Relaxed structures from a DFT study of one CO2 molecule in amorphous SiO2

They can include metastable forms, forms that only their symmetry keeps from distorting, and reference structures, such as a clean host or a free molecule. Many lattices were held, and may come from another functional. Learned potentials proposed many of the starting structures, and made any amorphous part.

A cell of the film with one added CO2 (1 C, 74 O and 36 Si atoms), relaxed in r2SCAN+rVV10:
111
Lattice="11.3752 -0.1831 0.0838 -0.1831 11.777 0.3769 0.0838 0.3769 11.9592" pbc="T T T"
O 2.445 0.172 0.267
Si 6.557 1.868 0.256
Si 2.948 10.487 0.501
Si 1.823 1.611 0.676
O 10.874 10.839 0.674
O 5.268 1.681 1.217
O 7.753 2.441 1.158
Si 3.945 5.639 1.316
O 0.384 1.681 1.404
O 4.562 4.185 1.633
O 2.805 2.285 1.764
Si 9.666 5.692 1.768
O 5.02 6.679 1.903
O 3.48 9.983 1.921
O 2.488 5.845 1.97
O 9.096 9.684 2.018
Si 4.329 2.664 2.102
O 11.232 5.513 2.142
Si 10.576 10.305 2.183
O 8.809 4.466 2.38
O 9.119 7.053 2.391
O 6.846 8.429 2.477
Si 8.325 2.942 2.573
O 0.243 9.353 2.591
Si 8.433 8.437 2.77
Si 10.983 1.278 2.882
O 9.548 1.966 2.895
Si 1.202 5.864 2.942
Si 5.667 7.507 3.1
O 10.619 11.448 3.337
Si 3.725 9.779 3.482
O 4.651 2.543 3.689
O 7.244 2.808 3.774
O 1.172 7.243 3.794
O 4.537 8.42 3.783
O 0.414 2.112 4.042
O 1.34 4.612 3.969
Si 0.925 8.833 3.974
O 4.62 11.013 4.019
O 2.305 9.643 4.233
O 6.284 6.559 4.256
O 8.751 8.662 4.328
Si 5.947 2.382 4.66
Si 0.422 3.559 4.779
O 10.301 4.01 4.962
O 7.089 10.516 5.08
O 5.98 0.878 5.247
O 0.002 9.143 5.245
O 8.605 6.046 5.332
Si 5.599 11.095 5.307
Si 7.114 6.631 5.644
Si 8.041 9.331 5.602
O 5.882 3.279 6.007
Si 9.449 4.859 6.039
O 0.965 3.325 6.279
O 7.172 8.127 6.263
O 4.96 10.147 6.451
O 9.204 9.839 6.589
O 8.365 3.88 6.739
Si 10.755 9.39 6.747
O 6.433 5.7 6.769
Si 6.786 4.138 7.033
O 10.461 5.503 7.114
O 2.717 11.115 7.193
O 0.124 10.846 7.303
O 2.946 8.482 7.385
Si 3.746 9.906 7.472
Si 0.632 2.588 7.659
O 10.85 8.107 7.718
O 1.55 1.273 7.836
O 10.448 1.879 7.858
O 1.34 6.475 8.046
Si 11.107 6.569 8.137
Si 1.404 11.448 8.076
O 3.689 3.37 8.253
C 4.129 2.351 8.616
O 6.55 3.84 8.594
Si 2.522 7.446 8.581
O 0.864 3.589 8.911
O 4.568 1.33 8.983
O 4.304 9.959 8.964
O 3.86 6.714 9.12
Si 9.954 1.245 9.268
O 8.371 0.934 9.357
O 1.606 10.758 9.524
O 10.373 6.417 9.568
O 1.833 8.181 9.86
O 10.565 11.64 9.959
Si 6.897 4.467 10.053
O 6.483 10.676 10.126
O 8.5 4.695 10.24
O 6.123 5.88 10.246
Si 0.372 3.373 10.446
Si 4.809 6.811 10.44
Si 5.08 9.927 10.353
O 10.457 2.195 10.488
Si 1.248 9.521 10.506
O 5.25 8.354 10.744
Si 9.847 5.462 10.754
Si 7.517 11.678 10.82
O 11.014 9.282 10.861
O 6.337 3.352 11.078
O 11.122 4.531 11.148
Si 10.279 10.683 11.242
O 1.657 2.842 11.277
O 8.676 10.696 11.402
O 4.287 10.808 11.452
O 7.025 0.805 11.597
O 3.937 6.254 11.686
O 1.956 9.782 11.929
O 9.513 6.224 12.132

A cell of the film with one added CO2 (1 C, 74 O and 36 Si atoms), relaxed in r2SCAN+rVV10:
111
Lattice="11.3752 -0.1831 0.0838 -0.1831 11.777 0.3769 0.0838 0.3769 11.9592" pbc="T T T"
O 2.461 0.196 0.265
Si 6.566 1.872 0.267
Si 2.96 10.512 0.49
Si 1.834 1.626 0.698
O 10.86 10.842 0.69
O 5.29 1.682 1.243
O 7.788 2.407 1.156
Si 3.947 5.639 1.316
O 0.405 1.658 1.443
O 4.575 4.187 1.623
Si 9.664 5.693 1.741
O 2.82 2.29 1.787
O 5.016 6.681 1.907
O 3.499 9.99 1.901
O 2.49 5.828 1.973
O 9.077 9.677 2.029
Si 4.345 2.672 2.114
O 11.235 5.545 2.099
Si 10.561 10.289 2.191
O 8.839 4.449 2.357
O 9.092 7.04 2.372
O 6.831 8.424 2.506
Si 8.352 2.929 2.567
O 0.223 9.324 2.577
Si 8.42 8.422 2.777
Si 10.993 1.248 2.911
O 9.566 1.952 2.91
Si 1.192 5.858 2.927
Si 5.649 7.499 3.118
O 10.615 11.419 3.357
Si 3.718 9.78 3.467
O 4.668 2.562 3.701
O 7.265 2.809 3.763
O 1.167 7.228 3.794
O 4.516 8.418 3.785
O 1.281 4.581 3.927
Si 0.917 8.819 3.96
O 4.614 11.01 4.013
O 0.407 2.071 4.089
O 2.289 9.648 4.199
O 6.253 6.543 4.274
O 8.755 8.623 4.335
Si 5.975 2.375 4.652
Si 0.395 3.54 4.781
O 10.267 3.969 4.979
O 7.088 10.48 5.063
O 6.013 0.865 5.221
O -0.001 9.14 5.233
O 8.571 6.005 5.332
Si 5.606 11.083 5.292
Si 8.037 9.3 5.601
Si 7.088 6.604 5.657
O 3.43 5.587 5.789
O 5.921 3.269 5.999
Si 9.44 4.846 6.053
O 0.971 3.362 6.281
O 7.167 8.101 6.273
O 4.966 10.144 6.444
O 9.196 9.818 6.587
C 3.494 4.818 6.667
Si 10.757 9.397 6.733
O 8.379 3.884 6.81
O 6.416 5.675 6.793
Si 6.79 4.114 7.067
O 10.481 5.527 7.078
O 2.709 11.111 7.152
O 0.112 10.87 7.273
O 2.943 8.493 7.396
O 3.568 4.056 7.549
Si 3.744 9.916 7.457
Si 0.66 2.598 7.66
O 10.883 8.126 7.716
O 1.567 1.279 7.798
O 10.472 1.901 7.866
Si 1.403 11.458 8.039
O 1.343 6.476 8.061
Si 11.108 6.581 8.124
O 6.514 3.819 8.617
Si 2.514 7.466 8.593
O 0.915 3.584 8.919
O 4.301 10.008 8.95
O 3.855 6.727 9.119
Si 9.972 1.269 9.275
O 8.388 0.953 9.358
O 10.343 6.429 9.537
O 1.599 10.758 9.484
O 1.828 8.19 9.874
O 10.577 11.664 9.974
Si 6.88 4.468 10.06
O 6.488 10.698 10.103
O 8.489 4.694 10.221
O 6.119 5.892 10.241
Si 5.083 9.949 10.336
Si 0.392 3.396 10.449
Si 4.808 6.825 10.439
O 10.473 2.222 10.492
Si 1.245 9.545 10.494
Si 9.833 5.471 10.728
O 5.245 8.374 10.723
Si 7.523 11.693 10.81
O 11.013 9.301 10.86
O 6.34 3.378 11.119
O 11.129 4.565 11.113
Si 10.279 10.699 11.248
O 1.651 2.881 11.322
O 8.674 10.708 11.398
O 4.295 10.842 11.43
O 7.01 0.815 11.578
O 3.939 6.275 11.688
O 1.96 9.821 11.91
O 9.495 6.229 12.107

A cell of the film with one added CO2 (1 C, 74 O and 36 Si atoms), relaxed in r2SCAN+rVV10:
111
Lattice="11.3752 -0.1831 0.0838 -0.1831 11.777 0.3769 0.0838 0.3769 11.9592" pbc="T T T"
O 2.451 0.161 0.3
Si 6.592 1.848 0.265
Si 2.96 10.486 0.492
Si 1.814 1.592 0.714
O 10.866 10.843 0.694
O 5.289 1.689 1.211
O 7.812 2.325 1.188
Si 3.937 5.643 1.319
O 0.4 1.633 1.485
O 4.568 4.19 1.607
Si 9.664 5.68 1.748
O 2.818 2.291 1.763
O 5.015 6.678 1.908
O 3.52 9.944 1.889
O 2.488 5.832 1.992
O 9.093 9.653 2.009
Si 4.343 2.672 2.089
O 11.23 5.523 2.126
Si 10.563 10.289 2.196
O 8.828 4.426 2.328
O 9.088 7.018 2.396
O 6.839 8.423 2.494
Si 8.352 2.909 2.583
O 0.238 9.333 2.579
Si 8.427 8.413 2.772
Si 1.19 5.855 2.945
Si 10.988 1.236 2.952
O 9.57 1.956 2.971
Si 5.662 7.496 3.11
O 10.59 11.407 3.377
Si 3.735 9.767 3.46
O 4.665 2.559 3.677
O 7.254 2.823 3.768
O 1.164 7.232 3.804
O 4.533 8.408 3.796
O 1.303 4.591 3.961
Si 0.927 8.826 3.963
O 4.629 11.004 3.989
O 0.418 2.071 4.114
O 2.306 9.645 4.195
O 6.275 6.541 4.261
O 8.763 8.64 4.327
Si 5.958 2.386 4.649
Si 0.403 3.546 4.8
O 10.276 3.989 4.979
O 7.097 10.501 5.057
O 5.997 0.873 5.211
O 0.014 9.16 5.234
O 8.59 6.025 5.339
Si 5.61 11.091 5.276
Si 7.102 6.617 5.649
Si 8.043 9.316 5.592
O 5.912 3.268 6.002
Si 9.442 4.852 6.059
O 0.945 3.362 6.304
O 7.167 8.119 6.256
O 4.967 10.152 6.425
O 9.201 9.826 6.583
Si 10.76 9.402 6.734
O 8.367 3.891 6.8
O 6.419 5.695 6.779
Si 6.777 4.133 7.051
O 10.467 5.518 7.109
O 2.704 11.096 7.152
O 0.109 10.87 7.29
O 2.974 8.472 7.37
Si 3.752 9.909 7.442
O 3.543 4.011 7.571
Si 0.636 2.581 7.662
O 10.886 8.122 7.704
O 1.571 1.278 7.802
O 10.454 1.875 7.859
O 1.355 6.47 8.039
Si 1.407 11.455 8.046
Si 11.122 6.583 8.125
O 6.501 3.854 8.611
Si 2.53 7.451 8.568
C 3.666 3.905 8.727
O 0.89 3.553 8.938
O 4.305 10.001 8.936
O 3.86 6.708 9.121
O 8.367 0.909 9.33
Si 9.943 1.251 9.266
O 1.609 10.767 9.496
O 10.398 6.454 9.561
O 1.841 8.196 9.838
O 3.802 3.791 9.882
O 10.585 11.673 9.988
Si 6.9 4.485 10.06
O 6.487 10.664 10.105
O 8.504 4.75 10.184
O 6.113 5.891 10.276
Si 5.072 9.939 10.331
O 10.391 2.233 10.479
Si 0.338 3.366 10.463
Si 4.797 6.819 10.454
Si 1.255 9.536 10.485
Si 9.849 5.493 10.73
O 5.226 8.37 10.728
Si 7.52 11.663 10.805
O 11.023 9.3 10.854
O 6.437 3.369 11.12
O 11.117 4.551 11.127
O 1.574 2.803 11.327
Si 10.288 10.695 11.252
O 8.682 10.691 11.392
O 4.282 10.846 11.414
O 7.008 0.787 11.568
O 3.908 6.298 11.698
O 1.968 9.79 11.907
O 9.512 6.243 12.114

A cell of the film with one added CO2 (1 C, 74 O and 36 Si atoms), relaxed in r2SCAN+rVV10:
111
Lattice="11.3752 -0.1831 0.0838 -0.1831 11.777 0.3769 0.0838 0.3769 11.9592" pbc="T T T"
O 2.484 0.196 0.204
Si 6.564 1.835 0.312
Si 2.949 10.492 0.452
Si 1.89 1.624 0.689
O 10.824 10.8 0.684
O 7.763 2.457 1.173
O 5.285 1.678 1.284
Si 3.909 5.645 1.288
O 0.43 1.646 1.359
O 4.495 4.168 1.539
Si 9.645 5.734 1.735
O 2.825 2.209 1.863
O 5.007 6.637 1.912
O 3.471 9.961 1.865
O 2.454 5.841 1.953
Si 4.334 2.68 2.124
O 8.994 9.786 2.115
O 11.196 5.522 2.155
Si 10.506 10.346 2.211
O 9.124 7.142 2.272
O 8.731 4.56 2.368
O 6.797 8.412 2.517
Si 8.353 3.004 2.563
O 0.153 9.37 2.6
Si 11.029 1.328 2.849
O 9.656 2.123 2.796
Si 8.389 8.458 2.776
Si 1.178 5.883 2.94
Si 5.618 7.477 3.117
O 10.594 11.509 3.336
Si 3.693 9.762 3.43
O 4.693 2.664 3.703
O 7.312 2.81 3.794
O 1.164 7.278 3.763
O 4.455 8.38 3.761
O 4.631 10.973 3.94
O 0.487 2.154 3.993
O 1.318 4.666 4.008
Si 0.89 8.858 3.952
O 2.265 9.688 4.174
O 6.21 6.529 4.284
O 8.722 8.564 4.346
Si 5.987 2.391 4.642
Si 0.414 3.569 4.78
O 10.275 3.984 4.95
O 5.989 0.852 5.116
O 7.082 10.456 5.062
O -0.01 9.146 5.242
Si 5.592 11.064 5.237
O 8.546 5.987 5.313
O 9.495 0.962 5.383
Si 8.008 9.256 5.605
Si 7.064 6.577 5.655
O 5.937 3.207 6.035
Si 9.438 4.842 6.03
C 8.738 0.729 6.24
O 0.915 3.321 6.296
O 7.13 8.072 6.283
O 4.924 10.142 6.382
O 9.169 9.771 6.592
Si 10.738 9.383 6.741
O 8.392 3.869 6.8
O 6.408 5.641 6.788
O 10.479 5.539 7.044
O 7.968 0.495 7.085
Si 6.798 4.09 7.073
O 2.667 11.073 7.136
O 0.059 10.877 7.275
O 2.965 8.461 7.39
Si 3.734 9.903 7.431
Si 0.648 2.587 7.694
O 10.893 8.121 7.728
O 1.535 1.25 7.806
O 10.455 1.937 8.008
Si 1.372 11.432 8.032
O 1.342 6.459 8.054
Si 11.111 6.568 8.112
O 6.527 3.802 8.624
Si 2.534 7.424 8.581
O 1.008 3.57 8.932
O 4.338 10.027 8.903
O 3.877 6.684 9.103
Si 10.02 1.279 9.432
O 10.322 6.393 9.509
O 1.573 10.717 9.467
O 8.437 1.065 9.653
O 1.86 8.162 9.867
O 10.534 11.605 9.992
Si 6.894 4.412 10.083
O 6.491 10.76 10.116
O 8.507 4.634 10.254
O 6.121 5.832 10.288
Si 5.109 9.95 10.295
Si 4.831 6.813 10.421
Si 0.522 3.418 10.479
Si 1.237 9.502 10.479
O 10.678 2.162 10.615
O 5.301 8.366 10.647
Si 9.854 5.437 10.72
O 11.005 9.238 10.85
Si 7.528 11.677 10.926
O 6.35 3.279 11.097
O 11.185 4.575 11.086
Si 10.254 10.621 11.255
O 1.807 2.979 11.359
O 8.649 10.605 11.422
O 4.28 10.794 11.396
O 6.999 0.722 11.745
O 3.92 6.338 11.672
O 1.931 9.81 11.897
O 9.528 6.208 12.092

A cell of the film with one added CO2 (1 C, 74 O and 36 Si atoms), relaxed in r2SCAN+rVV10:
111
Lattice="11.3752 -0.1831 0.0838 -0.1831 11.777 0.3769 0.0838 0.3769 11.9592" pbc="T T T"
O 2.334 0.115 0.273
Si 6.473 1.881 0.281
Si 2.864 10.444 0.496
Si 1.758 1.595 0.603
O 10.812 10.821 0.654
O 5.154 1.621 1.18
O 0.267 1.744 1.215
O 7.538 2.651 1.201
Si 3.897 5.635 1.321
O 4.432 4.126 1.433
O 2.702 2.231 1.751
Si 9.648 5.741 1.806
O 3.518 9.963 1.87
Si 4.232 2.649 2.032
O 5.063 6.537 1.97
O 2.477 5.843 2.05
O 9.019 9.774 2.091
O 11.21 5.548 2.202
Si 10.511 10.377 2.189
O 9.143 7.15 2.361
O 8.748 4.572 2.468
O 6.805 8.42 2.48
Si 8.215 3.057 2.597
Si 10.884 1.409 2.71
O 0.188 9.464 2.651
O 9.424 2.025 2.755
Si 8.389 8.484 2.798
Si 1.181 5.945 3
Si 5.66 7.463 3.123
O 10.57 11.586 3.261
Si 3.763 9.762 3.429
O 4.632 2.682 3.599
O 4.466 8.344 3.744
O 0.362 2.348 3.765
O 1.187 7.361 3.773
O 7.213 2.884 3.854
O 4.766 10.94 3.884
Si 0.932 8.937 3.993
O 1.275 4.783 4.13
O 2.333 9.747 4.192
O 6.334 6.602 4.311
O 8.678 8.674 4.369
O 2.911 0.868 4.526
Si 5.854 2.455 4.642
Si 0.336 3.628 4.746
C 1.857 0.506 4.863
O 10.192 3.995 4.971
O 0.792 0.162 5.192
O 5.866 0.93 5.176
O 7.091 10.594 5.212
O 0.071 9.21 5.311
Si 5.571 11.133 5.271
O 8.623 6.094 5.499
Si 7.116 6.681 5.726
Si 8.027 9.374 5.665
O 5.714 3.335 5.997
Si 9.364 4.787 6.108
O 0.873 3.159 6.197
O 7.154 8.18 6.346
O 4.806 10.195 6.344
O 9.231 9.877 6.603
O 8.21 3.828 6.706
O 6.37 5.739 6.799
Si 10.72 9.268 6.809
Si 6.649 4.155 7.03
O 10.423 5.215 7.251
O 2.613 11.056 7.344
O 2.914 8.436 7.362
O 10.592 7.834 7.517
Si 3.694 9.872 7.45
Si 0.52 2.511 7.619
O 0.114 10.452 7.707
O 10.324 1.854 7.848
O 1.379 1.172 7.857
Si 11.016 6.424 8.147
O 1.268 6.459 8.068
Si 1.321 11.351 8.273
O 6.423 3.874 8.591
Si 2.458 7.436 8.577
O 0.827 3.543 8.834
O 4.369 9.906 8.89
O 3.79 6.709 9.145
Si 9.881 1.22 9.275
O 8.3 0.943 9.432
O 10.304 6.389 9.597
O 1.777 8.226 9.823
O 1.624 10.84 9.779
O 10.465 11.595 9.942
Si 6.802 4.442 10.063
O 6.399 10.739 10.202
O 8.411 4.674 10.271
O 6.023 5.847 10.32
Si 5.026 9.924 10.338
Si 0.366 3.342 10.386
O 10.457 2.155 10.466
Si 4.741 6.828 10.465
Si 1.201 9.498 10.596
O 5.231 8.362 10.741
Si 9.787 5.411 10.772
O 10.957 9.247 10.876
Si 7.475 11.682 10.905
O 6.254 3.268 11.024
O 11.089 4.486 11.101
O 1.681 2.823 11.185
Si 10.212 10.646 11.237
O 8.612 10.643 11.423
O 4.132 10.797 11.36
O 7.07 0.811 11.729
O 3.828 6.388 11.725
O 1.886 9.663 12.046
O 9.503 6.167 12.164

A cell of the film with one added CO2 (1 C, 74 O and 36 Si atoms), relaxed in r2SCAN+rVV10:
111
Lattice="11.3752 -0.1831 0.0838 -0.1831 11.777 0.3769 0.0838 0.3769 11.9592" pbc="T T T"
O 2.522 0.176 0.178
Si 6.626 1.836 0.286
Si 3.002 10.48 0.418
Si 1.938 1.607 0.665
O 10.899 10.792 0.654
O 7.813 2.469 1.156
O 0.474 1.651 1.331
O 5.343 1.666 1.252
Si 3.978 5.635 1.257
O 4.525 4.141 1.481
Si 9.729 5.714 1.722
O 2.879 2.17 1.847
O 3.541 9.947 1.824
O 2.54 5.86 1.947
O 5.113 6.588 1.879
Si 4.384 2.662 2.09
O 11.285 5.505 2.125
O 9.083 9.76 2.082
Si 10.592 10.328 2.18
O 9.214 7.118 2.276
O 8.826 4.536 2.363
O 6.883 8.389 2.473
Si 8.414 2.988 2.551
O 0.245 9.355 2.567
Si 11.085 1.311 2.826
O 9.691 2.071 2.788
Si 8.472 8.44 2.751
Si 1.255 5.876 2.925
Si 5.707 7.453 3.075
O 10.681 11.488 3.309
Si 3.774 9.741 3.385
O 4.751 2.669 3.668
O 4.534 8.354 3.702
O 7.368 2.808 3.781
O 1.221 7.263 3.76
Si 0.969 8.85 3.929
O 4.716 10.951 3.886
O 0.546 2.147 3.965
O 1.397 4.652 3.984
O 2.354 9.665 4.145
O 6.301 6.521 4.254
O 8.786 8.566 4.323
Si 6.035 2.389 4.617
Si 0.484 3.56 4.755
O 10.348 3.983 4.926
O 7.15 10.461 5.042
O 6.027 0.847 5.082
O 0.065 9.165 5.211
Si 5.653 11.057 5.199
O 8.631 5.995 5.309
O 9.593 0.936 5.384
Si 7.142 6.577 5.633
Si 8.073 9.258 5.583
O 5.98 3.201 6.013
Si 9.505 4.827 6.012
C 8.81 0.708 6.219
O 0.985 3.311 6.271
O 7.193 8.074 6.259
O 4.972 10.128 6.33
O 9.236 9.768 6.568
Si 10.805 9.374 6.713
O 8.443 3.847 6.751
O 6.477 5.637 6.758
O 8.017 0.478 7.043
Si 6.855 4.083 7.042
O 10.538 5.495 7.053
O 2.729 11.07 7.115
O 0.124 10.857 7.271
O 3.022 8.455 7.357
Si 3.795 9.894 7.394
Si 0.713 2.583 7.67
O 10.947 8.094 7.678
O 1.595 1.243 7.786
O 10.517 1.94 7.983
O 1.407 6.447 8.024
Si 1.437 11.425 8.017
Si 11.173 6.55 8.092
Si 2.596 7.417 8.549
O 6.596 3.804 8.597
O 1.074 3.564 8.91
O 4.421 10.016 8.857
O 3.941 6.684 9.074
Si 10.082 1.279 9.405
O 10.395 6.4 9.5
O 1.648 10.717 9.454
O 8.499 1.061 9.618
O 1.915 8.155 9.83
O 10.601 11.607 9.965
Si 6.958 4.413 10.057
O 6.552 10.761 10.096
O 8.571 4.64 10.228
O 6.18 5.832 10.264
Si 5.17 9.949 10.262
Si 4.892 6.815 10.394
Si 0.586 3.412 10.457
Si 1.298 9.492 10.452
O 10.736 2.16 10.591
O 5.361 8.368 10.622
Si 9.921 5.436 10.702
O 11.065 9.234 10.814
Si 7.594 11.678 10.9
O 6.416 3.277 11.068
O 11.251 4.57 11.064
Si 10.32 10.62 11.226
O 1.869 2.967 11.338
O 4.325 10.798 11.349
O 8.716 10.608 11.396
O 3.977 6.346 11.645
O 7.074 0.726 11.721
O 1.991 9.784 11.873
O 9.594 6.195 12.081

A cell of the film with one added CO2 (1 C, 74 O and 36 Si atoms), relaxed in r2SCAN+rVV10:
111
Lattice="11.7281 0.0129 -0.0083 0.0129 11.4017 0.174 -0.0083 0.174 11.5722" pbc="T T T"
Si 3.399 1.831 0.23
Si 11.469 8.78 0.214
O 2.468 0.523 0.263
Si 2.358 10.311 0.261
O 3.639 5.282 0.397
Si 5.244 5.385 0.511
O 0.791 9.957 0.493
O 8.79 6.44 0.844
O 7.826 11.147 0.935
O 11.361 3.278 1.037
O 3.216 9.472 1.365
O 10.867 8.03 1.532
O 5.852 9.418 1.558
O 3.842 2.458 1.669
Si 9.37 7.494 1.93
Si 7.335 9.967 1.929
O 8.37 8.747 2.035
O 5.475 5.637 2.098
Si 4.473 9.849 2.307
Si 0.074 3.668 2.539
O 4.41 11.436 2.465
Si 4.518 1.524 2.811
O 1.612 3.263 2.779
O 11.647 5.269 2.898
O 6.1 1.782 3.051
O 8.717 1.375 3.338
O 9.489 6.693 3.335
O 1.272 11.331 3.263
O 7.185 10.673 3.382
O 10.835 2.842 3.5
Si 4.92 5.566 3.631
Si 7.247 0.802 3.684
O 3.834 4.385 3.8
O 4.445 9.319 3.82
Si 2.713 3.239 3.971
Si 10.812 6.058 4.041
O 3.568 1.846 4.088
Si 9.423 2.571 4.181
O 8.333 3.782 4.167
O 4.158 6.855 4.229
C 0.909 11.408 4.371
O 6.259 5.412 4.519
O 11.512 7.312 4.815
Si 4.103 8.274 4.989
Si 7.31 4.455 5.243
O 10.497 4.989 5.235
O 0.528 0.082 5.305
O 7.031 0.793 5.277
O 1.824 3.339 5.315
O 2.626 8.656 5.556
O 9.72 2.136 5.702
O 6.435 3.296 5.956
O 9.617 8.842 5.975
Si 10.924 7.908 6.219
O 5.104 8.342 6.267
O 8.172 5.262 6.36
Si 6.664 1.792 6.486
Si 9.764 5.277 6.673
Si 2.06 3.676 6.864
O 2.251 5.288 6.929
O 9.338 11.156 6.89
Si 9.364 1.307 7.042
O 0.407 8.659 6.971
Si 2.013 8.812 7.049
O 5.317 1.239 7.133
O 10.321 6.712 7.138
O 7.199 9.559 7.13
Si 8.815 9.667 7.119
O 3.384 2.974 7.408
O 7.893 1.782 7.544
Si 5.814 8.862 7.63
O 0.836 3.217 7.796
O 10.112 4.202 7.811
O 2.392 10.213 7.76
O 2.714 7.653 7.973
O 10.484 1.635 8.15
Si 4.375 2.003 8.192
Si 2.236 6.149 8.288
Si 11.108 3.097 8.447
O 4.883 9.901 8.478
O 9.312 9.151 8.579
O 6.146 7.629 8.652
O 0.713 6.232 8.827
O 3.568 0.792 8.903
Si 3.468 10.579 8.927
O 5.323 2.934 9.138
O 3.085 5.37 9.431
O 11.194 3.263 10.043
O 7.895 6.109 9.988
O 8.487 11.205 10.042
Si 6.827 7.338 10.097
Si 8.878 9.625 10.057
O 10.434 6.166 10.444
Si 0.267 6.407 10.363
O 2.916 10.064 10.365
O 7.62 8.705 10.552
O 7.326 2.04 10.704
Si 5.89 2.749 10.653
O 2.69 3.195 10.945
Si 2.628 4.815 10.9
O 0.566 7.902 10.878
O 10.144 9.49 11.032
Si 8.328 0.846 11.112
Si 9.031 5.738 11.079
O 4.865 1.632 11.239
O 1.145 5.361 11.235
O 5.769 6.838 11.227
Si 10.34 3.093 11.409
O 9.108 4.163 11.422
O 9.718 1.595 11.509
O 5.878 4.169 11.469

A cell of the film with one added CO2 (1 C, 74 O and 36 Si atoms), relaxed in r2SCAN+rVV10:
111
Lattice="11.7281 0.0129 -0.0083 0.0129 11.4017 0.174 -0.0083 0.174 11.5722" pbc="T T T"
Si 3.384 1.837 0.239
Si 11.461 8.774 0.203
O 2.447 0.528 0.279
Si 2.352 10.314 0.265
O 3.631 5.291 0.402
Si 5.238 5.385 0.509
O 0.788 9.941 0.539
O 8.759 6.415 0.845
O 7.835 11.142 0.94
O 11.359 3.273 1.033
O 3.224 9.477 1.356
O 10.861 7.975 1.49
O 5.859 9.417 1.565
O 3.853 2.458 1.67
Si 9.361 7.471 1.918
Si 7.347 9.96 1.934
O 8.373 8.732 2.023
O 5.479 5.634 2.094
Si 4.479 9.851 2.308
Si 0.081 3.664 2.534
O 4.411 11.438 2.461
Si 4.529 1.524 2.814
O 1.62 3.26 2.765
O 11.654 5.264 2.896
O 6.113 1.772 3.046
O 8.724 1.376 3.33
O 9.486 6.676 3.325
O 10.835 10.416 3.366
O 7.199 10.662 3.388
C 0.156 10.918 3.369
O 1.206 11.433 3.375
O 10.841 2.838 3.493
Si 4.925 5.56 3.627
Si 7.261 0.794 3.682
O 3.828 4.392 3.794
O 4.437 9.322 3.82
Si 2.716 3.233 3.963
Si 10.812 6.052 4.034
O 3.592 1.857 4.093
Si 9.434 2.563 4.18
O 8.343 3.772 4.179
O 4.179 6.857 4.23
O 6.265 5.399 4.512
O 11.5 7.317 4.802
Si 4.107 8.273 4.989
Si 7.315 4.448 5.246
O 10.503 4.986 5.232
O 7.047 0.791 5.276
O 1.824 3.347 5.305
O 2.624 8.624 5.556
O 9.747 2.114 5.695
O 6.439 3.292 5.96
O 9.588 8.831 5.979
Si 10.91 7.914 6.204
O 5.104 8.357 6.27
O 8.177 5.258 6.361
Si 6.673 1.787 6.485
Si 9.771 5.277 6.669
Si 2.069 3.681 6.852
O 2.255 5.293 6.927
O 0.392 8.684 6.942
O 9.361 11.149 6.903
Si 9.375 1.304 7.044
Si 2.002 8.808 7.04
O 5.329 1.23 7.135
O 10.327 6.713 7.131
O 7.19 9.586 7.149
Si 8.808 9.667 7.128
O 3.4 2.982 7.386
O 7.905 1.782 7.539
Si 5.805 8.877 7.637
O 2.378 10.216 7.741
O 0.85 3.212 7.789
O 10.123 4.202 7.807
O 2.682 7.657 7.989
O 10.496 1.636 8.149
Si 4.376 2.003 8.18
Si 2.222 6.145 8.291
Si 11.122 3.1 8.442
O 4.862 9.904 8.485
O 9.305 9.146 8.586
O 6.143 7.643 8.654
O 0.695 6.209 8.822
O 3.548 0.801 8.881
Si 3.445 10.587 8.916
O 5.323 2.931 9.131
O 3.069 5.369 9.437
O 11.207 3.265 10.039
O 7.886 6.106 9.979
O 8.469 11.207 10.039
Si 6.823 7.339 10.097
Si 8.872 9.63 10.062
Si 0.255 6.419 10.355
O 2.879 10.083 10.355
O 10.421 6.186 10.453
O 7.623 8.699 10.562
O 7.31 2.035 10.72
Si 5.875 2.746 10.651
O 0.558 7.929 10.83
Si 2.612 4.825 10.912
O 2.663 3.204 10.969
O 10.144 9.523 11.036
Si 8.322 0.845 11.114
Si 9.019 5.733 11.072
O 4.837 1.632 11.221
O 1.134 5.389 11.247
O 5.762 6.837 11.222
Si 10.343 3.091 11.4
O 9.108 4.156 11.399
O 9.718 1.593 11.495
O 5.863 4.167 11.463
